Relaxed point defects in W (Pm-3n)

Each is one defect in a periodic cell, named by the atoms that it adds and removes. Nearby atoms may have rearranged, and its site needn't be the most stable one. Unless it was free, the lattice is the bulk crystal's, which may come from another functional.

Sc in place of one W atom (ScW63), relaxed in r2SCAN:
64
Lattice="10.108 0 0 0 10.108 0 0 0 10.108" pbc="T T T"
W 2.525 3.794 -0.001
W 7.58 3.791 0
W 2.525 6.315 -0.001
W 7.58 6.317 0
W 0.006 2.533 1.262
W 5.058 2.528 1.26
W 0.006 7.575 1.262
W 5.058 7.58 1.26
Sc 1.264 0 2.527
W 3.833 0 2.527
W 6.318 0 2.527
W 8.803 0 2.527
W 7.583 2.534 2.527
W 2.543 2.555 2.527
W 1.254 5.054 2.527
W 3.794 5.054 2.527
W 6.317 5.054 2.527
W 8.847 5.054 2.527
W 2.543 7.553 2.527
W 7.583 7.574 2.527
W 0.006 2.533 3.792
W 5.058 2.528 3.794
W 0.006 7.575 3.792
W 5.058 7.58 3.794
W 5.052 0 5.061
W 10.092 0 5.082
W 2.521 1.265 5.06
W 7.577 1.267 5.055
W 2.525 3.794 5.055
W 7.58 3.791 5.054
W 5.055 5.054 5.055
W 10.106 5.054 5.055
W 2.525 6.315 5.055
W 7.58 6.317 5.054
W 2.521 8.843 5.06
W 7.577 8.841 5.055
W 0.002 2.528 6.321
W 5.055 2.527 6.318
W 0.002 7.58 6.321
W 5.055 7.581 6.318
W 1.274 0 7.581
W 3.788 0 7.581
W 6.318 0 7.581
W 8.841 0 7.581
W 2.529 2.528 7.581
W 7.58 2.528 7.581
W 1.264 5.054 7.581
W 3.794 5.054 7.581
W 6.318 5.054 7.581
W 8.841 5.054 7.581
W 2.529 7.58 7.581
W 7.58 7.58 7.581
W 0.002 2.528 8.842
W 5.055 2.527 8.844
W 0.002 7.58 8.842
W 5.055 7.581 8.844
W 5.052 0 10.101
W 10.092 0 10.08
W 2.521 1.265 10.102
W 7.577 1.267 10.107
W 5.055 5.054 10.107
W 10.106 5.054 10.107
W 2.521 8.843 10.102
W 7.577 8.841 10.107
